Relaxed structures from a DFT study of these cases:
- a 2-atom Ni cluster on bare ZrN(100)
- a single Ni adatom on bare ZrN(100)
- a 3-atom Ni cluster on bare ZrN(100)
- a 4-atom Ni cluster on bare ZrN(100)
- a 5-atom Ni cluster on bare ZrN(100)
- a 6-atom Ni cluster on bare ZrN(100)

They can include metastable forms and reference structures, such as a clean host or a free molecule. Learned potentials proposed many of the starting structures, and made any amorphous part.

A slab (N52NiZr52, net moment 0.8 μB), relaxed in r2SCAN+rVV10 with the first 52 atoms held:
105
Lattice="11.6696 0 0 0 11.6696 0 0 0 25.4" pbc="T T F"
N 0 0 2
Zr 2.244 0.449 2
N 4.488 0.898 2
Zr 6.732 1.346 2
N 8.977 1.795 2
Zr 11.221 2.244 2
N 1.795 2.693 2
Zr 4.04 3.142 2
N 6.284 3.591 2
Zr 8.528 4.04 2
N 10.772 4.488 2
Zr 1.346 4.937 2
N 3.591 5.386 2
Zr 5.835 5.835 2
N 8.079 6.284 2
Zr 10.323 6.732 2
N 0.898 7.181 2
Zr 3.142 7.63 2
N 5.386 8.079 2
Zr 7.63 8.528 2
N 9.874 8.977 2
Zr 0.449 9.425 2
N 2.693 9.874 2
Zr 4.937 10.323 2
N 7.181 10.772 2
Zr 9.425 11.221 2
Zr 0 0 4.289
N 2.244 0.449 4.289
Zr 4.488 0.898 4.289
N 6.732 1.346 4.289
Zr 8.977 1.795 4.289
N 11.221 2.244 4.289
Zr 1.795 2.693 4.289
N 4.04 3.142 4.289
Zr 6.284 3.591 4.289
N 8.528 4.04 4.289
Zr 10.772 4.488 4.289
N 1.346 4.937 4.289
Zr 3.591 5.386 4.289
N 5.835 5.835 4.289
Zr 8.079 6.284 4.289
N 10.323 6.732 4.289
Zr 0.898 7.181 4.289
N 3.142 7.63 4.289
Zr 5.386 8.079 4.289
N 7.63 8.528 4.289
Zr 9.874 8.977 4.289
N 0.449 9.425 4.289
Zr 2.693 9.874 4.289
N 4.937 10.323 4.289
Zr 7.181 10.772 4.289
N 9.425 11.221 4.289
Zr 2.246 0.45 6.58
N 4.489 0.898 6.646
Zr 6.733 1.346 6.573
N 8.976 1.796 6.646
Zr 11.219 2.243 6.58
N 1.799 2.694 6.607
Zr 4.047 3.137 6.578
N 6.284 3.59 6.645
Zr 8.523 4.032 6.578
N 10.767 4.486 6.607
Zr 1.346 4.938 6.581
N 3.593 5.381 6.607
Zr 5.836 5.834 6.58
N 8.08 6.28 6.607
Zr 10.324 6.733 6.581
N 0.898 7.181 6.601
Zr 3.141 7.629 6.581
N 5.385 8.083 6.607
Zr 7.629 8.53 6.58
N 9.872 8.981 6.607
Zr 0.45 9.425 6.58
N 2.698 9.876 6.607
Zr 4.942 10.331 6.578
N 7.181 10.773 6.646
Zr 9.417 11.226 6.578
N 11.666 11.668 6.607
N 6.732 1.348 8.702
Zr 1.788 2.697 8.777
Zr 10.775 4.496 8.777
Zr 3.583 5.389 8.777
Zr 8.083 6.291 8.777
Zr 0.898 7.181 8.776
Zr 5.382 8.072 8.777
Zr 9.883 8.974 8.777
Zr 2.69 9.866 8.777
Zr 0.008 11.665 8.777
N 2.253 0.449 8.928
Zr 4.464 0.894 8.857
Zr 9.001 1.799 8.858
N 11.212 2.244 8.928
N 4.025 3.151 8.881
Zr 6.28 3.615 8.856
N 8.537 4.054 8.881
N 1.349 4.939 8.926
N 5.835 5.826 8.928
N 10.325 6.73 8.927
N 3.14 7.632 8.926
N 7.63 8.537 8.928
N 0.447 9.423 8.926
N 4.928 10.308 8.88
Zr 7.185 10.748 8.858
N 9.441 11.211 8.88
Ni 6.737 1.339 10.534

A slab (N52NiZr52, net moment 0.9 μB), relaxed in RPBE with the first 52 atoms held:
105
Lattice="11.6696 0 0 0 11.6696 0 0 0 25.4" pbc="T T F"
N 0 0 2
Zr 2.244 0.449 2
N 4.488 0.898 2
Zr 6.732 1.346 2
N 8.977 1.795 2
Zr 11.221 2.244 2
N 1.795 2.693 2
Zr 4.04 3.142 2
N 6.284 3.591 2
Zr 8.528 4.04 2
N 10.772 4.488 2
Zr 1.346 4.937 2
N 3.591 5.386 2
Zr 5.835 5.835 2
N 8.079 6.284 2
Zr 10.323 6.732 2
N 0.898 7.181 2
Zr 3.142 7.63 2
N 5.386 8.079 2
Zr 7.63 8.528 2
N 9.874 8.977 2
Zr 0.449 9.425 2
N 2.693 9.874 2
Zr 4.937 10.323 2
N 7.181 10.772 2
Zr 9.425 11.221 2
Zr 0 0 4.289
N 2.244 0.449 4.289
Zr 4.488 0.898 4.289
N 6.732 1.346 4.289
Zr 8.977 1.795 4.289
N 11.221 2.244 4.289
Zr 1.795 2.693 4.289
N 4.04 3.142 4.289
Zr 6.284 3.591 4.289
N 8.528 4.04 4.289
Zr 10.772 4.488 4.289
N 1.346 4.937 4.289
Zr 3.591 5.386 4.289
N 5.835 5.835 4.289
Zr 8.079 6.284 4.289
N 10.323 6.732 4.289
Zr 0.898 7.181 4.289
N 3.142 7.63 4.289
Zr 5.386 8.079 4.289
N 7.63 8.528 4.289
Zr 9.874 8.977 4.289
N 0.449 9.425 4.289
Zr 2.693 9.874 4.289
N 4.937 10.323 4.289
Zr 7.181 10.772 4.289
N 9.425 11.221 4.289
N 11.667 -0.001 6.637
Zr 2.246 0.45 6.619
Zr 6.733 1.346 6.617
Zr 11.219 2.243 6.62
N 1.798 2.693 6.637
Zr 4.046 3.138 6.62
Zr 8.524 4.033 6.62
N 10.769 4.487 6.637
Zr 1.346 4.938 6.62
N 3.592 5.383 6.637
Zr 5.836 5.833 6.619
N 8.079 6.281 6.637
Zr 10.324 6.733 6.62
N 0.898 7.181 6.633
Zr 3.141 7.629 6.62
N 5.386 8.082 6.637
Zr 7.629 8.53 6.619
N 9.873 8.98 6.637
Zr 0.45 9.425 6.62
N 2.696 9.876 6.637
Zr 4.941 10.329 6.62
Zr 9.419 11.225 6.62
N 4.491 0.898 6.675
N 8.974 1.795 6.675
N 6.284 3.588 6.675
N 7.181 10.774 6.676
N 6.732 1.347 8.796
Zr 1.788 2.698 8.833
Zr 10.775 4.497 8.834
Zr 3.582 5.389 8.834
Zr 8.084 6.291 8.833
Zr 0.898 7.181 8.834
Zr 5.381 8.071 8.833
Zr 9.883 8.973 8.834
Zr 2.69 9.866 8.834
Zr 0.008 11.664 8.833
Zr 4.461 0.894 8.909
Zr 9.004 1.799 8.91
Zr 6.28 3.619 8.909
Zr 7.185 10.744 8.911
N 2.249 0.449 9.009
N 11.216 2.244 9.009
N 4.025 3.151 8.967
N 8.537 4.054 8.967
N 1.349 4.939 9.005
N 5.835 5.83 9.009
N 10.325 6.731 9.005
N 3.14 7.632 9.005
N 7.63 8.533 9.009
N 0.447 9.423 9.005
N 4.928 10.309 8.967
N 9.44 11.211 8.966
Ni 6.737 1.34 10.657

A slab (N52Ni2Zr52, net moment 0.4 μB), relaxed in r2SCAN+rVV10 with the first 52 atoms held:
106
Lattice="11.6696 0 0 0 11.6696 0 0 0 25.4" pbc="T T F"
N 0 0 2
Zr 2.244 0.449 2
N 4.488 0.898 2
Zr 6.732 1.346 2
N 8.977 1.795 2
Zr 11.221 2.244 2
N 1.795 2.693 2
Zr 4.04 3.142 2
N 6.284 3.591 2
Zr 8.528 4.04 2
N 10.772 4.488 2
Zr 1.346 4.937 2
N 3.591 5.386 2
Zr 5.835 5.835 2
N 8.079 6.284 2
Zr 10.323 6.732 2
N 0.898 7.181 2
Zr 3.142 7.63 2
N 5.386 8.079 2
Zr 7.63 8.528 2
N 9.874 8.977 2
Zr 0.449 9.425 2
N 2.693 9.874 2
Zr 4.937 10.323 2
N 7.181 10.772 2
Zr 9.425 11.221 2
Zr 0 0 4.289
N 2.244 0.449 4.289
Zr 4.488 0.898 4.289
N 6.732 1.346 4.289
Zr 8.977 1.795 4.289
N 11.221 2.244 4.289
Zr 1.795 2.693 4.289
N 4.04 3.142 4.289
Zr 6.284 3.591 4.289
N 8.528 4.04 4.289
Zr 10.772 4.488 4.289
N 1.346 4.937 4.289
Zr 3.591 5.386 4.289
N 5.835 5.835 4.289
Zr 8.079 6.284 4.289
N 10.323 6.732 4.289
Zr 0.898 7.181 4.289
N 3.142 7.63 4.289
Zr 5.386 8.079 4.289
N 7.63 8.528 4.289
Zr 9.874 8.977 4.289
N 0.449 9.425 4.289
Zr 2.693 9.874 4.289
N 4.937 10.323 4.289
Zr 7.181 10.772 4.289
N 9.425 11.221 4.289
N 0 0 6.606
Zr 2.248 0.446 6.567
N 4.481 0.903 6.646
Zr 6.725 1.334 6.6
N 8.971 1.795 6.637
Zr 11.217 2.245 6.577
N 1.795 2.692 6.602
Zr 4.043 3.141 6.57
N 6.286 3.587 6.638
Zr 8.529 4.041 6.573
N 10.769 4.487 6.601
Zr 1.342 4.939 6.578
N 3.59 5.385 6.607
Zr 5.835 5.835 6.577
N 8.08 6.284 6.608
Zr 10.328 6.73 6.578
N 0.901 7.183 6.601
Zr 3.14 7.629 6.573
N 5.383 8.083 6.638
Zr 7.627 8.528 6.57
N 9.874 8.977 6.602
Zr 0.452 9.424 6.577
N 2.699 9.874 6.637
Zr 4.944 10.335 6.6
N 7.188 10.767 6.646
Zr 9.421 11.223 6.567
Zr 0 0 8.773
N 6.768 1.401 8.774
Zr 9.01 1.813 8.827
Zr 1.765 2.709 8.772
Zr 6.289 3.632 8.826
Zr 10.776 4.498 8.777
Zr 3.577 5.38 8.776
Zr 8.093 6.289 8.776
Zr 0.894 7.171 8.777
Zr 5.381 8.037 8.826
Zr 9.905 8.96 8.772
Zr 2.659 9.857 8.827
N 4.902 10.269 8.775
N 2.233 0.46 8.886
Zr 4.413 0.952 8.885
N 11.217 2.247 8.935
N 4.022 3.149 8.888
N 8.534 4.044 8.898
N 1.345 4.944 8.931
N 5.835 5.835 8.938
N 10.325 6.726 8.931
N 3.135 7.626 8.898
N 7.648 8.521 8.888
N 0.453 9.423 8.935
Zr 7.256 10.717 8.885
N 9.437 11.209 8.886
Ni 6.491 0.981 10.532
Ni 5.178 10.689 10.533

A slab (N52Ni2Zr52, net moment 0.4 μB), relaxed in r2SCAN+rVV10 with the first 52 atoms held:
106
Lattice="11.6696 0 0 0 11.6696 0 0 0 25.4" pbc="T T F"
N 0 0 2
Zr 2.244 0.449 2
N 4.488 0.898 2
Zr 6.732 1.346 2
N 8.977 1.795 2
Zr 11.221 2.244 2
N 1.795 2.693 2
Zr 4.04 3.142 2
N 6.284 3.591 2
Zr 8.528 4.04 2
N 10.772 4.488 2
Zr 1.346 4.937 2
N 3.591 5.386 2
Zr 5.835 5.835 2
N 8.079 6.284 2
Zr 10.323 6.732 2
N 0.898 7.181 2
Zr 3.142 7.63 2
N 5.386 8.079 2
Zr 7.63 8.528 2
N 9.874 8.977 2
Zr 0.449 9.425 2
N 2.693 9.874 2
Zr 4.937 10.323 2
N 7.181 10.772 2
Zr 9.425 11.221 2
Zr 0 0 4.289
N 2.244 0.449 4.289
Zr 4.488 0.898 4.289
N 6.732 1.346 4.289
Zr 8.977 1.795 4.289
N 11.221 2.244 4.289
Zr 1.795 2.693 4.289
N 4.04 3.142 4.289
Zr 6.284 3.591 4.289
N 8.528 4.04 4.289
Zr 10.772 4.488 4.289
N 1.346 4.937 4.289
Zr 3.591 5.386 4.289
N 5.835 5.835 4.289
Zr 8.079 6.284 4.289
N 10.323 6.732 4.289
Zr 0.898 7.181 4.289
N 3.142 7.63 4.289
Zr 5.386 8.079 4.289
N 7.63 8.528 4.289
Zr 9.874 8.977 4.289
N 0.449 9.425 4.289
Zr 2.693 9.874 4.289
N 4.937 10.323 4.289
Zr 7.181 10.772 4.289
N 9.425 11.221 4.289
N -0.001 -0.001 6.601
Zr 2.247 0.454 6.579
N 4.49 0.893 6.599
Zr 6.731 1.343 6.578
N 8.976 1.796 6.607
Zr 11.221 2.246 6.578
N 1.793 2.697 6.6
Zr 4.037 3.136 6.579
N 6.285 3.591 6.601
Zr 8.53 4.046 6.565
N 10.771 4.494 6.639
Zr 1.347 4.936 6.572
N 3.591 5.385 6.607
Zr 5.835 5.838 6.57
N 8.073 6.276 6.648
Zr 10.311 6.739 6.603
N 0.894 7.179 6.638
Zr 3.142 7.63 6.576
N 5.39 8.081 6.639
Zr 7.642 8.52 6.601
N 9.88 8.984 6.646
Zr 0.448 9.422 6.57
N 2.693 9.875 6.607
Zr 4.936 10.324 6.572
N 7.182 10.765 6.638
Zr 9.423 11.216 6.566
Zr 0.018 0.032 8.771
Zr 4.477 0.903 8.776
Zr 8.977 1.794 8.773
Zr 1.806 2.687 8.776
Zr 6.265 3.558 8.771
Zr 10.791 4.455 8.829
Zr 3.597 5.37 8.775
N 10.379 6.698 8.777
Zr 0.94 7.177 8.825
Zr 5.344 8.083 8.828
N 7.576 8.563 8.773
Zr 2.687 9.891 8.775
Zr 7.162 10.805 8.828
N 2.251 0.451 8.932
N 6.73 1.342 8.934
N 11.223 2.249 8.935
N 4.032 3.14 8.931
N 8.517 4.027 8.881
N 1.349 4.931 8.897
N 5.828 5.816 8.887
Zr 8.023 6.207 8.889
N 3.142 7.63 8.937
Zr 9.93 9.054 8.885
N 0.456 9.443 8.888
N 4.934 10.328 8.897
N 9.436 11.232 8.885
Ni 9.954 6.971 10.533
Ni 7.994 8.286 10.531

A slab (N52Ni2Zr52, net moment 0.4 μB), relaxed in r2SCAN+rVV10 with the first 52 atoms held:
106
Lattice="11.6696 0 0 0 11.6696 0 0 0 25.4" pbc="T T F"
N 0 0 2
Zr 2.244 0.449 2
N 4.488 0.898 2
Zr 6.732 1.346 2
N 8.977 1.795 2
Zr 11.221 2.244 2
N 1.795 2.693 2
Zr 4.04 3.142 2
N 6.284 3.591 2
Zr 8.528 4.04 2
N 10.772 4.488 2
Zr 1.346 4.937 2
N 3.591 5.386 2
Zr 5.835 5.835 2
N 8.079 6.284 2
Zr 10.323 6.732 2
N 0.898 7.181 2
Zr 3.142 7.63 2
N 5.386 8.079 2
Zr 7.63 8.528 2
N 9.874 8.977 2
Zr 0.449 9.425 2
N 2.693 9.874 2
Zr 4.937 10.323 2
N 7.181 10.772 2
Zr 9.425 11.221 2
Zr 0 0 4.289
N 2.244 0.449 4.289
Zr 4.488 0.898 4.289
N 6.732 1.346 4.289
Zr 8.977 1.795 4.289
N 11.221 2.244 4.289
Zr 1.795 2.693 4.289
N 4.04 3.142 4.289
Zr 6.284 3.591 4.289
N 8.528 4.04 4.289
Zr 10.772 4.488 4.289
N 1.346 4.937 4.289
Zr 3.591 5.386 4.289
N 5.835 5.835 4.289
Zr 8.079 6.284 4.289
N 10.323 6.732 4.289
Zr 0.898 7.181 4.289
N 3.142 7.63 4.289
Zr 5.386 8.079 4.289
N 7.63 8.528 4.289
Zr 9.874 8.977 4.289
N 0.449 9.425 4.289
Zr 2.693 9.874 4.289
N 4.937 10.323 4.289
Zr 7.181 10.772 4.289
N 9.425 11.221 4.289
N 0 0.006 6.64
Zr 2.245 0.448 6.571
N 4.489 0.896 6.608
Zr 6.733 1.35 6.569
N 8.971 1.788 6.646
Zr 11.209 2.251 6.601
N 1.791 2.691 6.639
Zr 4.04 3.141 6.577
N 6.287 3.593 6.639
Zr 8.54 4.032 6.605
N 10.778 4.496 6.646
Zr 1.347 4.934 6.57
N 3.59 5.386 6.607
Zr 5.833 5.837 6.571
N 8.079 6.278 6.638
Zr 10.321 6.729 6.566
N 0.897 7.18 6.601
Zr 3.145 7.635 6.579
N 5.388 8.075 6.599
Zr 7.629 8.525 6.578
N 9.874 8.977 6.606
Zr 0.45 9.428 6.578
N 2.69 9.879 6.601
Zr 4.935 10.317 6.58
N 7.182 10.773 6.601
Zr 9.428 11.225 6.565
Zr 4.495 0.882 8.776
N 11.273 2.211 8.771
Zr 1.838 2.689 8.828
Zr 6.242 3.594 8.827
N 8.472 4.076 8.776
Zr 3.585 5.402 8.776
Zr 8.06 6.318 8.827
Zr 0.915 7.214 8.771
Zr 5.375 8.085 8.776
Zr 9.874 8.976 8.773
Zr 2.705 9.868 8.776
Zr 7.163 10.74 8.771
Zr 0.018 11.635 8.83
N 2.248 0.442 8.894
N 6.726 1.328 8.887
Zr 8.922 1.715 8.885
N 4.039 3.142 8.938
Zr 10.831 4.566 8.884
N 1.353 4.955 8.888
N 5.832 5.841 8.896
N 10.335 6.744 8.885
N 3.149 7.632 8.933
N 7.628 8.524 8.935
N 0.452 9.431 8.935
N 4.93 10.321 8.932
N 9.415 11.21 8.886
Ni 10.865 2.478 10.533
Ni 8.9 3.793 10.528

A slab (N52Ni2Zr52), relaxed in RPBE with the first 52 atoms held:
106
Lattice="11.6696 0 0 0 11.6696 0 0 0 25.4" pbc="T T F"
N 0 0 2
Zr 2.244 0.449 2
N 4.488 0.898 2
Zr 6.732 1.346 2
N 8.977 1.795 2
Zr 11.221 2.244 2
N 1.795 2.693 2
Zr 4.04 3.142 2
N 6.284 3.591 2
Zr 8.528 4.04 2
N 10.772 4.488 2
Zr 1.346 4.937 2
N 3.591 5.386 2
Zr 5.835 5.835 2
N 8.079 6.284 2
Zr 10.323 6.732 2
N 0.898 7.181 2
Zr 3.142 7.63 2
N 5.386 8.079 2
Zr 7.63 8.528 2
N 9.874 8.977 2
Zr 0.449 9.425 2
N 2.693 9.874 2
Zr 4.937 10.323 2
N 7.181 10.772 2
Zr 9.425 11.221 2
Zr 0 0 4.289
N 2.244 0.449 4.289
Zr 4.488 0.898 4.289
N 6.732 1.346 4.289
Zr 8.977 1.795 4.289
N 11.221 2.244 4.289
Zr 1.795 2.693 4.289
N 4.04 3.142 4.289
Zr 6.284 3.591 4.289
N 8.528 4.04 4.289
Zr 10.772 4.488 4.289
N 1.346 4.937 4.289
Zr 3.591 5.386 4.289
N 5.835 5.835 4.289
Zr 8.079 6.284 4.289
N 10.323 6.732 4.289
Zr 0.898 7.181 4.289
N 3.142 7.63 4.289
Zr 5.386 8.079 4.289
N 7.63 8.528 4.289
Zr 9.874 8.977 4.289
N 0.449 9.425 4.289
Zr 2.693 9.874 4.289
N 4.937 10.323 4.289
Zr 7.181 10.772 4.289
N 9.425 11.221 4.289
N -0.001 0 6.632
Zr 2.245 0.453 6.619
N 4.489 0.895 6.631
Zr 6.731 1.345 6.616
N 8.976 1.796 6.634
Zr 11.222 2.245 6.617
N 1.795 2.696 6.631
Zr 4.038 3.138 6.619
N 6.285 3.591 6.632
Zr 8.53 4.045 6.606
Zr 1.35 4.935 6.613
N 3.592 5.386 6.635
Zr 5.838 5.838 6.61
Zr 10.312 6.739 6.643
Zr 3.142 7.63 6.614
Zr 7.641 8.521 6.643
Zr 0.446 9.423 6.61
N 2.691 9.874 6.635
Zr 4.934 10.326 6.613
Zr 9.424 11.215 6.607
N 10.772 4.493 6.666
N 8.076 6.279 6.689
N 0.895 7.179 6.665
N 5.389 8.081 6.666
N 9.877 8.981 6.689
N 7.181 10.767 6.666
Zr 0.015 0.027 8.829
Zr 4.478 0.904 8.833
Zr 8.977 1.795 8.826
Zr 1.806 2.687 8.833
Zr 6.269 3.563 8.829
Zr 3.598 5.371 8.83
N 10.386 6.692 8.85
N 7.568 8.569 8.849
Zr 2.686 9.889 8.83
Zr 10.793 4.455 8.878
Zr 0.938 7.174 8.875
Zr 5.345 8.086 8.876
Zr 7.16 10.805 8.877
N 2.249 0.451 9.01
N 6.73 1.346 9.014
N 11.223 2.245 9.014
N 4.034 3.14 9.01
N 8.518 4.03 8.966
N 1.352 4.93 8.981
N 5.829 5.821 8.97
Zr 8.031 6.218 8.959
N 3.142 7.63 9.016
Zr 9.922 9.043 8.958
N 0.455 9.439 8.97
N 4.931 10.33 8.981
N 9.435 11.23 8.967
Ni 9.969 6.962 10.66
Ni 7.982 8.295 10.658

A slab (N52Ni3Zr52), relaxed in r2SCAN+rVV10 with the first 52 atoms held:
107
Lattice="11.6696 0 0 0 11.6696 0 0 0 25.4" pbc="T T F"
N 0 0 2
Zr 2.244 0.449 2
N 4.488 0.898 2
Zr 6.732 1.346 2
N 8.977 1.795 2
Zr 11.221 2.244 2
N 1.795 2.693 2
Zr 4.04 3.142 2
N 6.284 3.591 2
Zr 8.528 4.04 2
N 10.772 4.488 2
Zr 1.346 4.937 2
N 3.591 5.386 2
Zr 5.835 5.835 2
N 8.079 6.284 2
Zr 10.323 6.732 2
N 0.898 7.181 2
Zr 3.142 7.63 2
N 5.386 8.079 2
Zr 7.63 8.528 2
N 9.874 8.977 2
Zr 0.449 9.425 2
N 2.693 9.874 2
Zr 4.937 10.323 2
N 7.181 10.772 2
Zr 9.425 11.221 2
Zr 0 0 4.289
N 2.244 0.449 4.289
Zr 4.488 0.898 4.289
N 6.732 1.346 4.289
Zr 8.977 1.795 4.289
N 11.221 2.244 4.289
Zr 1.795 2.693 4.289
N 4.04 3.142 4.289
Zr 6.284 3.591 4.289
N 8.528 4.04 4.289
Zr 10.772 4.488 4.289
N 1.346 4.937 4.289
Zr 3.591 5.386 4.289
N 5.835 5.835 4.289
Zr 8.079 6.284 4.289
N 10.323 6.732 4.289
Zr 0.898 7.181 4.289
N 3.142 7.63 4.289
Zr 5.386 8.079 4.289
N 7.63 8.528 4.289
Zr 9.874 8.977 4.289
N 0.449 9.425 4.289
Zr 2.693 9.874 4.289
N 4.937 10.323 4.289
Zr 7.181 10.772 4.289
N 9.425 11.221 4.289
N 0 -0.001 6.607
Zr 2.251 0.448 6.578
N 4.49 0.902 6.602
Zr 6.729 1.345 6.575
N 8.975 1.797 6.63
Zr 11.222 2.241 6.557
N 1.799 2.697 6.629
Zr 4.045 3.141 6.573
N 6.289 3.594 6.643
Zr 8.531 4.053 6.591
N 10.774 4.478 6.63
Zr 1.337 4.946 6.59
N 3.589 5.385 6.643
Zr 5.842 5.833 6.57
N 8.075 6.288 6.649
Zr 10.327 6.718 6.608
N 0.898 7.185 6.648
Zr 3.133 7.626 6.571
N 5.382 8.077 6.609
Zr 7.629 8.529 6.567
N 9.875 8.975 6.629
Zr 0.45 9.424 6.565
N 2.692 9.871 6.601
Zr 4.936 10.329 6.577
N 7.181 10.772 6.601
Zr 9.422 11.221 6.571
Zr 4.495 0.885 8.779
Zr 8.963 1.74 8.816
Zr 1.831 2.649 8.815
Zr 6.268 3.575 8.829
N 8.501 3.982 8.784
N 1.393 4.894 8.785
Zr 3.61 5.39 8.826
N 10.305 6.82 8.781
Zr 5.364 8.102 8.775
Zr 9.863 9.021 8.808
Zr 2.708 9.899 8.776
Zr 7.165 10.769 8.775
Zr 0.01 11.668 8.773
N 2.247 0.443 8.937
N 6.727 1.344 8.91
N 11.23 2.212 8.859
N 4.049 3.14 8.911
Zr 10.792 4.383 8.881
N 5.823 5.848 8.895
Zr 8.03 6.347 8.889
Zr 0.919 7.253 8.89
N 3.143 7.646 8.893
N 7.622 8.534 8.904
N 0.455 9.426 8.9
N 4.938 10.328 8.934
N 9.424 11.223 8.934
Ni 10.42 6.241 10.534
Ni 8.794 4.451 10.552
Ni 0.94 5.213 10.553

A slab (N52Ni3Zr52, net moment 1.5 μB), relaxed in r2SCAN+rVV10 with the first 52 atoms held:
107
Lattice="11.6696 0 0 0 11.6696 0 0 0 25.4" pbc="T T F"
N 0 0 2
Zr 2.244 0.449 2
N 4.488 0.898 2
Zr 6.732 1.346 2
N 8.977 1.795 2
Zr 11.221 2.244 2
N 1.795 2.693 2
Zr 4.04 3.142 2
N 6.284 3.591 2
Zr 8.528 4.04 2
N 10.772 4.488 2
Zr 1.346 4.937 2
N 3.591 5.386 2
Zr 5.835 5.835 2
N 8.079 6.284 2
Zr 10.323 6.732 2
N 0.898 7.181 2
Zr 3.142 7.63 2
N 5.386 8.079 2
Zr 7.63 8.528 2
N 9.874 8.977 2
Zr 0.449 9.425 2
N 2.693 9.874 2
Zr 4.937 10.323 2
N 7.181 10.772 2
Zr 9.425 11.221 2
Zr 0 0 4.289
N 2.244 0.449 4.289
Zr 4.488 0.898 4.289
N 6.732 1.346 4.289
Zr 8.977 1.795 4.289
N 11.221 2.244 4.289
Zr 1.795 2.693 4.289
N 4.04 3.142 4.289
Zr 6.284 3.591 4.289
N 8.528 4.04 4.289
Zr 10.772 4.488 4.289
N 1.346 4.937 4.289
Zr 3.591 5.386 4.289
N 5.835 5.835 4.289
Zr 8.079 6.284 4.289
N 10.323 6.732 4.289
Zr 0.898 7.181 4.289
N 3.142 7.63 4.289
Zr 5.386 8.079 4.289
N 7.63 8.528 4.289
Zr 9.874 8.977 4.289
N 0.449 9.425 4.289
Zr 2.693 9.874 4.289
N 4.937 10.323 4.289
Zr 7.181 10.772 4.289
N 9.425 11.221 4.289
Zr 2.247 0.455 6.565
N 4.484 0.906 6.632
Zr 6.73 1.342 6.578
N 8.976 1.795 6.604
Zr 11.221 2.248 6.558
N 1.793 2.688 6.644
Zr 4.027 3.148 6.607
N 6.279 3.589 6.638
Zr 8.526 4.043 6.567
N 10.765 4.484 6.645
Zr 1.347 4.937 6.577
N 3.597 5.39 6.645
Zr 5.836 5.831 6.567
N 8.084 6.286 6.638
Zr 10.335 6.726 6.607
N 0.9 7.186 6.644
Zr 3.142 7.626 6.558
N 5.387 8.079 6.604
Zr 7.632 8.533 6.578
N 9.879 8.968 6.631
Zr 0.446 9.419 6.565
N 2.692 9.877 6.604
Zr 4.941 10.331 6.578
N 7.181 10.772 6.601
Zr 9.422 11.213 6.577
N 0.001 11.667 6.604
N 1.346 4.938 8.7
Zr 4.499 0.87 8.816
Zr 8.969 1.765 8.773
N 4.084 3.111 8.836
Zr 6.311 3.579 8.814
Zr 8.051 6.294 8.814
N 10.278 6.763 8.837
Zr 5.393 8.109 8.773
Zr 9.864 9.004 8.815
Zr 2.703 9.892 8.77
Zr 7.181 10.772 8.779
Zr 11.659 11.652 8.77
N 2.233 0.444 8.891
N 6.728 1.345 8.918
N 11.211 2.23 8.89
Zr 1.746 2.64 8.883
N 8.523 4.026 8.896
Zr 10.736 4.426 8.881
Zr 3.626 5.448 8.882
N 5.839 5.849 8.896
Zr 0.947 7.234 8.882
N 3.151 7.644 8.89
N 7.635 8.529 8.918
N 0.46 9.431 8.891
N 4.942 10.329 8.937
N 9.42 11.214 8.937
Ni 3.441 3.534 10.559
Ni 1.348 4.936 10.572
Ni 10.92 6.341 10.56

A slab (N52Ni3Zr52), relaxed in RPBE with the first 52 atoms held:
107
Lattice="11.6696 0 0 0 11.6696 0 0 0 25.4" pbc="T T F"
N 0 0 2
Zr 2.244 0.449 2
N 4.488 0.898 2
Zr 6.732 1.346 2
N 8.977 1.795 2
Zr 11.221 2.244 2
N 1.795 2.693 2
Zr 4.04 3.142 2
N 6.284 3.591 2
Zr 8.528 4.04 2
N 10.772 4.488 2
Zr 1.346 4.937 2
N 3.591 5.386 2
Zr 5.835 5.835 2
N 8.079 6.284 2
Zr 10.323 6.732 2
N 0.898 7.181 2
Zr 3.142 7.63 2
N 5.386 8.079 2
Zr 7.63 8.528 2
N 9.874 8.977 2
Zr 0.449 9.425 2
N 2.693 9.874 2
Zr 4.937 10.323 2
N 7.181 10.772 2
Zr 9.425 11.221 2
Zr 0 0 4.289
N 2.244 0.449 4.289
Zr 4.488 0.898 4.289
N 6.732 1.346 4.289
Zr 8.977 1.795 4.289
N 11.221 2.244 4.289
Zr 1.795 2.693 4.289
N 4.04 3.142 4.289
Zr 6.284 3.591 4.289
N 8.528 4.04 4.289
Zr 10.772 4.488 4.289
N 1.346 4.937 4.289
Zr 3.591 5.386 4.289
N 5.835 5.835 4.289
Zr 8.079 6.284 4.289
N 10.323 6.732 4.289
Zr 0.898 7.181 4.289
N 3.142 7.63 4.289
Zr 5.386 8.079 4.289
N 7.63 8.528 4.289
Zr 9.874 8.977 4.289
N 0.449 9.425 4.289
Zr 2.693 9.874 4.289
N 4.937 10.323 4.289
Zr 7.181 10.772 4.289
N 9.425 11.221 4.289
N 0 0 6.634
Zr 2.249 0.448 6.617
N 4.49 0.902 6.631
Zr 6.729 1.344 6.615
Zr 11.221 2.244 6.598
Zr 4.044 3.141 6.61
Zr 8.532 4.053 6.636
Zr 1.336 4.946 6.634
Zr 5.842 5.835 6.609
Zr 10.327 6.721 6.65
Zr 3.134 7.628 6.611
N 5.383 8.078 6.636
Zr 7.629 8.529 6.606
Zr 0.45 9.425 6.604
N 2.691 9.873 6.63
Zr 4.935 10.328 6.616
N 7.18 10.772 6.63
Zr 9.422 11.221 6.61
N 8.975 1.796 6.656
N 1.799 2.696 6.655
N 6.289 3.594 6.67
N 10.773 4.481 6.672
N 3.589 5.385 6.669
N 8.076 6.288 6.683
N 0.898 7.185 6.682
N 9.875 8.976 6.657
Zr 0.009 -0.001 8.826
Zr 4.494 0.885 8.833
Zr 5.365 8.102 8.829
Zr 2.709 9.899 8.831
Zr 7.165 10.77 8.83
Zr 8.964 1.741 8.866
N 11.228 2.216 8.94
Zr 1.829 2.65 8.864
Zr 6.267 3.574 8.879
N 8.494 3.977 8.869
N 1.401 4.892 8.869
Zr 3.611 5.39 8.875
Zr 8.03 6.346 8.948
N 10.306 6.815 8.854
Zr 0.921 7.253 8.949
Zr 9.864 9.02 8.863
N 2.247 0.442 9.016
N 6.726 1.344 8.991
N 4.046 3.139 8.992
Zr 10.789 4.396 8.957
N 5.824 5.848 8.977
N 3.145 7.646 8.978
N 7.622 8.535 8.982
N 0.456 9.429 8.979
N 4.939 10.329 9.012
N 9.424 11.222 9.015
Ni 8.79 4.441 10.672
Ni 0.947 5.206 10.673
Ni 10.413 6.277 10.67
